Relaxed structures from a DFT study of these cases:
- an O vacancy with added 2 H near the interface of amorphous Al2O3 on amorphous InGa3Zn2O8
- an O vacancy near the interface of amorphous Al2O3 on amorphous InGa3Zn2O8

They can include metastable forms and reference structures, such as a clean host or a free molecule. Learned potentials proposed many of the starting structures, and made any amorphous part.

A periodic cell (Al52Ga30H2In10O157Zn20, charge +2), relaxed in r2SCAN:
271
Lattice="11 0 0 0 11 0 0 0 25.3497" pbc="T T T"
O 7.879 9.361 0.215
Ga 8.337 3.896 0.274
O 0.312 9.915 0.303
In 2.544 3.886 0.407
Zn 7.566 0.307 0.633
O 5.594 7.166 0.647
Zn 3.647 0.654 0.699
Ga 5.55 5.218 0.942
Ga 9.607 9.096 0.919
Ga 3.454 7.325 1.017
O 8.966 5.47 1.085
O 5.851 3.191 1.19
O 3.694 5.447 1.165
In 0.003 6.194 1.237
O 1.538 7.729 1.216
O 9.016 2.809 1.61
O 3.031 2.283 1.655
Zn 10.957 2.882 1.71
O 3.32 10.079 1.731
O 0.408 1.004 1.801
Zn 1.468 9.705 1.924
O 6.282 0.338 2.114
O 9.014 10.562 2.103
O 0.796 4.487 2.316
O 9.871 7.784 2.305
Ga 6.041 2.067 2.596
Zn 8.308 6.375 2.713
O 6.012 5.496 2.779
O 3.961 7.797 2.785
O 7.265 7.978 3.041
Ga 10.293 0.382 3.164
Zn 8.717 3.59 3.306
Ga 5.644 7.263 3.344
Ga 2.809 1.985 3.426
In 7.304 10 3.384
Ga 3.879 9.858 3.454
O 0.384 9.829 3.603
O 4.641 2.501 3.833
Zn 4.756 4.531 3.842
O 7.262 2.4 3.945
O 0.966 6.734 3.892
Ga 10.713 8.075 3.926
O 2.863 0.329 4.125
Ga 1.281 4.827 4.059
O 8.722 5.21 4.245
O 9.978 1.862 4.287
Zn 2.806 7.157 4.325
O 5.463 9.795 4.368
O 1.766 2.962 4.536
O 3.133 5.227 4.691
O 8.646 10.664 4.879
O 3.027 8.911 5.056
Zn 1.633 10.29 5.127
Ga 8.274 1.483 5.236
O 5.239 7.229 5.176
Ga 5.463 2.394 5.537
O 5.849 4.218 5.573
O 9.995 7.985 5.583
Zn 10.664 2.937 5.835
O 0.517 4.699 5.793
Ga 4.746 8.884 5.955
In 7.744 4.987 6.102
O 6.635 1.137 6.175
Zn 4.741 5.826 6.335
O 8.72 2.875 6.491
In 2.434 3.845 6.486
Zn 10.697 6.316 6.499
In 9.005 9.484 6.6
O 4.017 2.419 6.715
O 0.545 10.29 6.67
O 4.572 10.425 7.023
O 6.975 9.07 7.078
O 0.944 2.489 7.389
O 9.102 5.793 7.362
O 1.226 7.087 7.418
Ga 6.364 10.787 7.507
Zn 1.489 0.627 7.641
O 6.26 5.913 7.584
O 3.6 5.098 7.751
O 4.203 7.995 7.82
Ga 0.765 8.777 7.776
O 8.583 0.181 7.966
Ga 4.374 1.862 8.421
In 7.967 2.254 8.443
Zn 2.767 6.742 8.547
O 9.999 8.944 8.483
In 6.186 7.764 8.668
Ga 3.84 9.733 8.664
O 3.071 0.664 8.816
O 6.074 1.208 8.753
Ga 5.373 4.752 8.845
O 2.006 9.363 8.962
Zn 8.856 5.134 9.112
Ga 0.348 2.684 9.161
O 7.108 4.031 9.224
O 9.645 3.241 9.434
O 0.196 0.795 9.488
O 5.561 9.714 9.538
O 4.428 3.253 9.626
Ga 9.544 10.832 9.578
O 1.607 3.828 9.884
O 7.756 7.182 9.903
Ga 9.442 7.871 9.946
O 5.167 6.169 10.066
O 10.247 6.255 10.091
Zn 1.837 0.018 10.279
O 8.259 0.988 10.455
Zn 6.306 0.258 10.58
O 2.342 6.773 10.63
Ga 3.095 3.245 10.898
O 9.717 9.476 10.924
In 0.677 5.272 11.121
Zn 7.056 5.769 11.1
O 3.007 9.839 11.239
O 2.534 1.616 11.527
In 9.021 2.617 11.546
Ga 4.085 6.283 11.577
Ga 2.147 8.348 11.748
O 10.862 3.394 12.025
O 8.193 4.495 12.006
O 3.552 4.55 12.118
H 10.882 0.612 12.167
O 5.476 0.923 12.197
Zn 3.76 0.16 12.475
O 5.81 6.226 12.606
Ga 1.169 1.229 12.794
O 3.468 7.564 12.849
O 8.212 8.12 12.819
O 0.531 8.26 12.756
Ga 9.699 9.144 12.753
O 0.633 5.514 13.188
O 8.353 1.658 13.44
Zn 4.848 4.536 13.597
O 2.177 10.881 13.613
Ga 6.427 1.55 13.69
Al 7.947 4.338 13.744
Ga 6.88 7.298 13.69
O 6.394 3.478 13.788
Al 0.108 3.913 13.772
O 1.165 2.516 14.035
Al 0.669 7.011 14.043
H 5.859 10.15 14.061
O 9.838 10.186 14.289
O 6.598 10.668 14.392
O 9.485 3.907 14.523
O 7.795 5.909 14.588
Al 3.623 7.501 14.61
Ga 9.342 0.958 14.861
O 4.153 5.776 15.012
O 2.016 6.81 15.114
O 10.352 7.393 15.097
O 5.819 7.665 15.193
O 3.443 9.152 15.261
Al 2.163 10.432 15.306
O 5.526 1.658 15.429
O 3.171 3.484 15.534
O 0.725 4.276 15.706
Al 2.423 5.122 15.736
Al 10.072 9.095 15.71
Al 1.529 2.508 15.81
Al 8.9 6.629 15.773
O 10.527 1.906 16.01
O 2.354 0.971 16.108
O 0.696 9.701 16.1
Al 6.376 0.283 16.174
O 8.194 0.395 16.21
O 8.477 8.361 16.161
Al 4.664 2.935 16.316
Al 9.897 3.653 16.347
Al 5.329 6.165 16.311
O 5.686 4.404 16.697
Al 6.851 8.387 16.819
O 5.723 9.764 16.753
O 8.158 3.035 16.881
O 9.105 5.285 16.875
Al 4.119 9.152 16.936
O 6.872 6.516 17.218
O 4.213 7.382 17.201
Al 7.382 4.572 17.314
O 2.56 5.274 17.512
Al 8.157 1.463 17.635
O 2.92 10.15 17.618
O 4.235 2.137 17.797
O 1.578 2.619 17.769
Al 1.155 9.629 17.867
O 6.523 0.945 17.989
Al 2.729 1.045 17.958
O 10.393 3.543 18.203
Al 2.844 6.85 18.236
O 1.507 7.946 18.24
Al 1.276 4.335 18.415
O 10.377 9.172 18.379
O 1.005 0.273 18.598
Al 0.031 1.87 18.557
O 7.043 8.562 18.581
O 9.459 0.957 18.669
O 0.254 5.769 18.655
Al 9.589 5.084 18.992
Al 7.388 6.844 19.028
O 7.636 4.812 19.064
Al 10.852 7.483 19.059
Al 5.224 1.577 19.187
O 9.123 6.873 19.152
Al 9.57 10.342 19.454
O 4.702 9.222 19.599
O 3.454 0.88 19.69
O 3.508 6.702 19.832
Al 6.433 9.761 19.776
O 1.993 4.239 20.113
O 6.036 6.402 20.1
O 6.122 2.846 20.175
O 0.582 1.94 20.269
O 8.088 10.199 20.31
Al 1.094 0.193 20.507
O 5.83 0.39 20.459
Al 6.249 4.637 20.532
Al 4.911 7.728 20.636
O 2.131 9.709 20.586
Al 3.811 10.398 20.644
O 9.914 4.713 20.703
O 0.281 7.472 20.78
Al 3.033 5.441 20.929
O 10.54 10.413 20.88
Al 1.435 3.011 21.295
O 4.492 4.554 21.391
O 6.396 8.702 21.357
Al 6.729 1.667 21.523
Al 0.165 5.796 21.613
Al 1.8 8.156 21.596
O 3.679 8.224 21.894
O 8.396 2.357 21.951
O 7.304 4.879 22.019
O 1.915 6.24 22.022
Al 7.765 9.632 21.969
Al 8.967 4.2 22.114
O 1.153 0.451 22.299
O 2.82 2.451 22.284
O 0.539 3.976 22.425
O 4.028 10.918 22.439
Al 4.28 3.358 22.668
Al 10.755 10.245 22.66
O 7.098 0.119 22.761
O 5.751 2.415 22.841
O 9.224 9.074 22.788
O 9.881 5.952 22.865
Al 2.63 0.825 23.066
O 0.937 8.876 23.083
O 5.116 6.418 23.281
Al 6.674 5.771 23.42
Al 4.288 7.902 23.497
Al 5.465 10.81 23.506
Al 8.807 1.743 23.574
Al 9.359 7.459 23.573
O 10.105 0.566 23.937
O 9.359 3.582 23.936
O 7.663 7.134 23.993
Al 0.124 3.985 24.096
O 5.508 9.124 24.064
O 4.164 3.503 24.426
O 2.208 0.55 24.72
O 2.982 8.011 24.657
Al 5.791 2.574 24.755
O 6.724 4.6 24.803
Al 1.161 8.41 24.815
O 5.191 0.85 24.896
O 7.603 1.938 24.87
O 0.998 5.193 24.999
O 10.376 7.713 25.001
Al 6.669 8.195 25.05
O 0.631 2.625 25.115
Al 0.515 0.771 25.281

A periodic cell (Al52Ga30H2In10O157Zn20, charge +2), relaxed in r2SCAN:
271
Lattice="11 0 0 0 11 0 0 0 25.3497" pbc="T T T"
O 7.868 9.355 0.206
Ga 8.331 3.903 0.272
O 0.302 9.901 0.286
In 2.532 3.881 0.418
Zn 7.551 0.297 0.641
O 5.582 7.165 0.64
Zn 3.633 0.654 0.704
Ga 5.541 5.215 0.941
Ga 9.596 9.088 0.916
Ga 3.456 7.324 1.009
O 8.966 5.472 1.092
O 5.84 3.188 1.181
O 3.688 5.445 1.162
O 1.535 7.722 1.208
In 0.007 6.188 1.255
O 8.999 2.818 1.613
O 3.028 2.28 1.666
Zn 10.943 2.865 1.709
O 3.317 10.062 1.713
O 0.394 0.99 1.777
Zn 1.462 9.692 1.909
O 6.279 0.345 2.136
O 9 10.554 2.1
O 0.797 4.464 2.315
O 9.87 7.788 2.311
Ga 6.043 2.082 2.596
Zn 8.306 6.397 2.709
O 6.025 5.504 2.771
O 3.962 7.792 2.78
O 7.259 7.992 3.033
Ga 10.294 0.367 3.147
Zn 8.706 3.646 3.29
Ga 2.833 2.003 3.445
Ga 5.645 7.269 3.35
Ga 3.879 9.849 3.435
In 7.301 10.006 3.41
O 0.386 9.826 3.591
O 4.658 2.538 3.842
O 7.269 2.435 3.938
Zn 4.773 4.572 3.866
O 0.955 6.721 3.86
Ga 10.713 8.071 3.939
O 2.886 0.332 4.105
Ga 1.279 4.818 4.059
O 10.01 1.863 4.255
O 8.739 5.25 4.252
Zn 2.797 7.139 4.305
O 5.452 9.765 4.373
O 1.761 2.947 4.559
O 3.121 5.218 4.663
O 8.663 10.681 4.882
O 2.99 8.903 5.026
Zn 1.632 10.331 5.104
Ga 8.322 1.517 5.194
O 5.232 7.213 5.179
Ga 5.519 2.456 5.53
O 5.907 4.274 5.585
O 10.039 8.001 5.616
Zn 10.73 2.911 5.817
O 0.528 4.707 5.799
Ga 4.67 8.854 5.951
In 7.806 5.031 6.134
O 6.69 1.181 6.16
O 8.77 2.909 6.447
Zn 4.798 5.845 6.404
In 2.458 3.867 6.495
Zn 10.754 6.328 6.548
In 9.096 9.556 6.635
O 4.066 2.444 6.696
O 0.575 10.297 6.66
O 4.561 10.45 6.966
O 7.072 9.143 7.163
O 0.975 2.482 7.404
O 9.152 5.822 7.432
Ga 6.332 10.809 7.407
O 1.303 7.053 7.483
Zn 1.511 0.609 7.697
O 3.626 5.09 7.74
O 6.315 5.963 7.66
Ga 0.862 8.761 7.74
O 4.217 8.037 7.758
O 8.787 0.253 8.006
Ga 4.426 1.919 8.406
In 8.014 2.235 8.369
O 10.112 8.933 8.461
Ga 3.861 9.781 8.628
O 6.116 1.192 8.704
Zn 2.868 6.702 8.682
In 6.159 7.818 8.723
O 3.132 0.728 8.838
O 2.046 9.478 8.905
Ga 5.447 4.813 8.951
Zn 8.771 5.111 9.144
Ga 0.373 2.703 9.17
O 7.134 3.974 9.171
O 9.652 3.227 9.427
O 0.269 0.832 9.577
O 4.486 3.28 9.64
O 5.498 9.734 9.579
Ga 9.611 10.898 9.667
Ga 9.5 7.91 9.85
O 1.599 3.884 9.886
O 4.863 6.299 9.952
O 7.753 7.417 9.961
Zn 1.929 0.024 10.314
O 10.006 6.216 10.328
Zn 6.281 0.291 10.526
O 8.253 0.977 10.522
O 2.099 6.851 10.618
Ga 3.105 3.293 10.846
O 9.784 9.47 10.946
In 0.676 5.342 11.134
O 3.004 9.788 11.298
O 2.553 1.673 11.527
In 8.976 2.687 11.499
Zn 7.818 6.321 11.582
Ga 4.408 6.309 11.735
Ga 2.201 8.267 11.831
O 10.825 3.42 12.009
O 8.14 4.495 12.114
O 3.608 4.597 12.067
O 5.448 0.958 12.175
H 10.777 0.717 12.26
Zn 3.779 0.072 12.531
O 6.072 6.664 12.472
Ga 1.141 1.325 12.728
Ga 9.85 9.031 12.755
O 3.508 7.467 12.928
O 8.503 7.779 12.934
O 0.609 8.262 12.921
H 6.999 10.216 12.872
O 0.6 5.528 13.229
O 8.228 1.65 13.467
Ga 6.346 1.685 13.59
Ga 6.73 8.015 13.553
O 6.466 9.831 13.575
O 2.095 10.949 13.551
Al 0.046 3.936 13.742
O 6.184 3.524 13.773
Zn 4.326 4.117 13.751
Al 7.807 4.312 13.818
O 1.179 2.596 14.001
Al 0.672 6.972 14.175
O 9.733 10.105 14.295
O 9.437 3.96 14.535
Ga 9.292 0.891 14.81
O 7.47 5.728 14.834
Al 3.704 7.465 14.751
O 4.232 5.698 14.968
O 2.062 6.74 15.179
O 10.311 7.303 15.217
O 5.778 7.666 15.155
O 3.354 9.195 15.168
Al 2.056 10.425 15.206
O 5.533 1.456 15.301
O 3.26 3.432 15.424
Al 5.827 5.89 15.735
Al 1.443 2.454 15.781
O 0.751 4.229 15.773
Al 2.481 5.088 15.787
Al 8.771 6.572 15.788
Al 9.985 9.025 15.763
O 10.488 1.868 15.917
O 8.096 0.342 16.143
O 2.297 0.938 16.062
O 8.339 8.318 16.112
O 0.634 9.68 16.067
Al 4.729 2.826 16.249
Al 9.901 3.642 16.34
Al 6.328 0.325 16.376
O 5.804 4.221 16.563
O 5.673 9.778 16.639
Al 6.682 8.294 16.787
Al 4.036 9.21 16.823
O 8.199 2.973 16.86
O 9.096 5.243 16.913
O 4.1 7.5 17.061
O 6.827 6.433 17.193
Al 7.4 4.483 17.343
O 2.594 5.232 17.54
Al 8.219 1.417 17.601
O 2.889 10.161 17.628
O 4.275 1.998 17.696
O 1.587 2.576 17.752
Al 1.132 9.603 17.83
Al 2.703 1.001 17.928
O 6.567 0.984 18.027
O 10.394 3.49 18.198
Al 2.884 6.878 18.158
O 1.476 7.921 18.225
O 10.329 9.137 18.305
Al 1.274 4.318 18.394
O 6.949 8.525 18.534
O 0.982 0.239 18.603
O 9.481 0.897 18.64
Al 0.042 1.843 18.59
O 0.233 5.734 18.638
Al 9.572 5.064 18.973
Al 7.345 6.811 18.984
Al 10.837 7.447 19.022
O 7.617 4.759 19.075
O 9.087 6.854 19.118
Al 5.192 1.566 19.21
Al 9.563 10.283 19.439
O 4.679 9.22 19.618
O 3.449 0.893 19.674
O 3.502 6.697 19.783
Al 6.409 9.711 19.785
O 1.982 4.204 20.091
O 6.024 6.381 20.097
O 6.075 2.835 20.179
O 0.575 1.911 20.287
O 8.075 10.136 20.28
O 5.83 0.371 20.443
Al 1.073 0.161 20.514
Al 6.224 4.626 20.541
Al 4.881 7.705 20.616
O 2.124 9.699 20.586
Al 3.795 10.398 20.637
O 9.894 4.699 20.688
O 0.247 7.467 20.75
Al 3.014 5.434 20.876
O 10.523 10.376 20.869
Al 1.425 3.004 21.295
O 4.464 4.551 21.384
O 6.382 8.67 21.355
Al 6.711 1.652 21.529
Al 0.137 5.791 21.587
Al 1.78 8.134 21.576
O 8.38 2.345 21.948
O 3.657 8.183 21.886
O 7.287 4.863 22.02
O 1.889 6.222 21.972
Al 7.748 9.607 21.96
Al 8.954 4.194 22.108
O 1.137 0.418 22.303
O 2.804 2.437 22.283
O 0.516 3.966 22.416
O 4.015 10.909 22.429
O 7.075 0.101 22.739
Al 4.258 3.358 22.67
Al 10.735 10.219 22.661
O 5.731 2.409 22.838
O 9.861 5.945 22.848
O 9.207 9.061 22.786
Al 2.614 0.811 23.063
O 0.915 8.842 23.069
O 5.101 6.392 23.292
Al 6.665 5.761 23.42
Al 4.275 7.879 23.487
Al 5.449 10.794 23.503
Al 8.802 1.743 23.576
Al 9.348 7.446 23.574
O 10.092 0.555 23.928
O 9.348 3.578 23.934
O 7.651 7.126 23.99
Al 0.117 3.981 24.092
O 5.494 9.108 24.051
O 4.149 3.491 24.428
O 2.97 7.998 24.645
O 2.201 0.544 24.717
Al 5.778 2.561 24.753
O 6.722 4.598 24.805
Al 1.149 8.39 24.806
O 5.181 0.834 24.895
O 7.591 1.923 24.865
O 0.986 5.188 24.999
O 10.363 7.698 25.002
Al 6.657 8.19 25.044
O 0.621 2.618 25.107
Al 0.504 0.761 25.269

A periodic cell (Al52Ga30H2In10O157Zn20), relaxed in r2SCAN:
271
Lattice="11 0 0 0 11 0 0 0 25.3497" pbc="T T T"
Ga 8.335 3.868 0.202
O 7.854 9.363 0.227
O 0.285 9.9 0.28
In 2.494 3.9 0.442
Zn 7.567 0.317 0.689
Zn 3.59 0.658 0.693
O 5.576 7.197 0.698
Ga 9.588 9.083 0.907
Ga 5.528 5.238 0.953
Ga 3.459 7.351 1.008
O 8.959 5.434 1.088
O 5.792 3.189 1.201
O 3.675 5.467 1.158
In 10.988 6.181 1.223
O 1.524 7.72 1.192
O 8.966 2.784 1.581
O 3.004 2.281 1.673
Zn 10.913 2.85 1.696
O 3.334 10.046 1.704
O 0.373 0.976 1.769
Zn 1.47 9.706 1.88
O 9.008 10.544 2.108
O 6.291 0.329 2.172
O 0.79 4.448 2.292
O 9.879 7.784 2.303
Ga 6.05 2.073 2.594
Zn 8.299 6.392 2.667
O 6.033 5.511 2.78
O 3.964 7.79 2.814
O 7.281 7.973 3.08
Ga 10.309 0.341 3.165
Zn 8.704 3.644 3.236
Ga 5.654 7.27 3.398
Ga 3.901 9.804 3.431
In 7.334 9.989 3.442
Ga 2.864 1.984 3.452
O 0.433 9.821 3.585
O 0.999 6.718 3.845
O 7.294 2.42 3.932
O 4.684 2.524 3.855
Zn 4.811 4.56 3.887
Ga 10.757 8.062 3.912
Ga 1.294 4.81 4.03
O 2.934 0.303 4.098
O 10.047 1.862 4.248
O 8.792 5.242 4.189
Zn 2.83 7.114 4.373
O 5.478 9.693 4.368
O 1.772 2.921 4.549
O 3.133 5.185 4.601
O 8.759 10.664 4.86
O 3.035 8.882 5.081
Zn 1.678 10.315 5.113
Ga 8.372 1.499 5.178
O 5.267 7.162 5.243
Ga 5.609 2.428 5.519
O 5.997 4.261 5.567
O 10.135 8.021 5.602
Zn 10.825 2.879 5.804
O 0.554 4.712 5.772
Ga 4.724 8.834 5.988
O 6.756 1.108 6.119
In 7.917 5.019 6.073
O 8.812 2.93 6.405
In 2.515 3.867 6.453
Zn 4.93 5.765 6.506
Zn 10.883 6.372 6.548
O 4.168 2.46 6.69
In 9.233 9.563 6.654
O 0.687 10.323 6.699
O 4.679 10.434 6.992
O 7.216 9.121 7.18
O 9.215 5.914 7.336
O 1.104 2.471 7.37
O 1.417 7.111 7.497
Ga 6.453 10.785 7.484
O 3.58 5.124 7.666
O 6.467 5.815 7.747
Zn 1.659 0.609 7.77
O 4.369 8.038 7.828
Ga 0.992 8.811 7.81
O 8.929 0.284 7.956
In 8.195 2.287 8.344
Ga 4.585 1.976 8.398
O 10.248 8.966 8.496
O 6.287 1.278 8.68
Zn 2.999 6.7 8.662
In 6.329 7.787 8.739
Ga 4.019 9.802 8.688
O 3.324 0.773 8.873
O 2.19 9.555 8.953
Zn 9.006 5.338 9.112
Ga 0.554 2.768 9.159
O 9.872 3.409 9.197
Ga 5.791 4.801 9.203
O 7.455 3.999 9.512
O 5.749 9.805 9.502
Ga 9.777 0.024 9.627
O 0.459 0.89 9.552
O 4.665 3.341 9.638
O 1.768 3.973 9.841
O 5.05 6.293 9.964
O 7.964 7.302 9.951
Ga 9.676 8.006 9.964
O 10.374 6.347 10.212
Zn 2.204 0.132 10.421
O 8.468 1.256 10.371
Zn 6.509 0.343 10.58
O 2.483 6.923 10.725
Ga 3.239 3.326 10.819
O 9.742 9.629 10.916
In 8.901 3.139 11.185
In 0.935 5.433 11.159
O 3.285 9.803 11.329
O 2.575 1.785 11.507
Ga 4.238 6.438 11.67
Zn 7.674 6.551 11.761
O 10.791 3.561 11.87
O 5.42 1.133 12
O 3.563 4.67 12.04
Ga 2.312 8.424 12.011
H 7.562 10.699 12.045
H 10.939 0.748 12.209
O 8.184 4.766 12.219
O 5.888 6.933 12.386
Ga 8.759 9.791 12.509
Ga 1.273 1.318 12.761
Zn 4.144 10.794 12.789
O 0.777 8.293 12.935
O 8.108 8.151 12.996
O 3.535 7.533 13.121
O 0.745 5.498 13.246
Ga 6.219 1.928 13.403
Ga 6.312 8.284 13.549
O 8.105 2.109 13.566
Al 10.981 3.956 13.595
O 2.281 10.985 13.559
O 6.048 3.725 13.662
Zn 4.173 4.233 13.776
Al 7.818 4.216 13.847
O 5.867 10.081 13.851
O 1.084 2.639 14.003
Al 0.704 7.011 14.109
O 9.545 10.346 14.145
O 9.499 4.069 14.572
Ga 9.143 1.096 14.815
O 7.428 5.673 14.835
O 10.212 7.284 15
Al 3.622 7.475 14.95
O 5.404 1.49 15.104
O 4.158 5.707 15.085
O 5.715 7.654 15.205
Al 1.986 10.426 15.193
O 1.968 6.743 15.288
O 3.293 9.234 15.265
O 3.192 3.43 15.441
Al 9.887 9.036 15.37
Al 6.152 10.909 15.403
Al 5.819 5.858 15.718
Al 8.738 6.551 15.718
Al 1.377 2.485 15.795
O 7.809 0.371 15.946
O 10.408 1.909 15.924
Al 2.418 5.092 15.866
O 0.744 4.227 15.985
O 8.314 8.334 16.03
O 0.479 9.688 15.97
O 2.179 0.94 16.064
Al 4.69 2.779 16.206
Al 9.873 3.659 16.38
O 5.771 4.182 16.545
O 5.632 9.811 16.64
Al 6.663 8.306 16.766
O 8.09 2.885 16.916
O 9.015 5.232 16.911
Al 3.988 9.277 16.925
O 4.001 7.552 17.069
O 6.764 6.452 17.201
Al 7.351 4.438 17.361
Al 7.918 1.245 17.532
O 2.584 5.241 17.613
O 4.267 1.953 17.666
O 2.759 10.18 17.659
O 1.522 2.551 17.796
Al 0.972 9.603 17.779
Al 2.619 1.008 17.933
O 10.309 3.49 18.23
Al 2.807 6.909 18.174
O 1.389 7.932 18.187
O 6.505 0.645 18.376
Al 1.2 4.317 18.357
O 10.274 9.128 18.405
O 9.339 0.848 18.504
O 6.94 8.592 18.5
O 0.861 0.233 18.607
Al 10.909 1.824 18.576
O 0.16 5.733 18.647
Al 9.505 5.061 19.012
Al 7.299 6.873 18.961
Al 10.775 7.457 19.03
O 7.556 4.761 19.088
Al 5.102 1.562 19.229
O 9.028 6.85 19.154
Al 9.484 10.309 19.435
Al 6.392 10.074 19.454
O 4.711 9.352 19.584
O 3.376 0.925 19.681
O 3.46 6.791 19.791
O 5.979 2.897 20.138
O 1.933 4.24 20.084
O 5.981 6.438 20.069
O 0.49 1.921 20.281
O 7.978 10.184 20.283
Al 1.011 0.17 20.506
Al 6.18 4.692 20.515
O 5.677 0.451 20.649
Al 4.918 7.83 20.596
O 2.107 9.741 20.613
O 9.839 4.682 20.722
O 0.236 7.47 20.744
Al 3.792 10.454 20.688
Al 2.98 5.485 20.849
O 10.441 10.419 20.875
Al 1.373 3.024 21.263
O 4.42 4.601 21.394
Al 6.597 1.789 21.483
O 6.292 8.633 21.507
Al 0.114 5.799 21.593
Al 1.768 8.15 21.559
O 8.281 2.338 21.949
O 3.647 8.231 21.871
Al 7.657 9.582 21.915
O 7.227 4.88 22.021
O 1.875 6.251 21.981
Al 8.892 4.178 22.143
O 1.071 0.432 22.312
O 2.758 2.447 22.264
O 0.515 3.995 22.416
O 3.953 10.914 22.506
Al 10.679 10.203 22.644
Al 4.187 3.402 22.676
O 9.142 9.054 22.747
O 9.844 6.001 22.828
O 7.149 0.118 22.855
O 5.671 2.454 22.852
Al 2.547 0.833 23.07
O 0.877 8.847 23.059
Al 6.621 5.773 23.435
O 5.053 6.401 23.393
Al 8.51 1.397 23.461
Al 4.267 7.922 23.468
Al 5.425 10.818 23.527
Al 9.305 7.466 23.562
O 9.99 0.487 23.915
O 9.298 3.686 23.914
O 7.624 7.117 24.032
Al 0.062 3.969 24.076
O 5.46 9.145 24.109
O 4.083 3.498 24.437
O 2.958 8.031 24.639
O 2.145 0.564 24.727
Al 5.727 2.597 24.77
O 6.673 4.588 24.816
Al 1.134 8.394 24.788
O 5.15 0.866 24.912
O 7.549 1.926 24.866
O 0.959 5.169 24.987
O 10.334 7.708 24.993
O 0.544 2.603 25.095
Al 6.633 8.205 25.06
Al 0.435 0.76 25.249
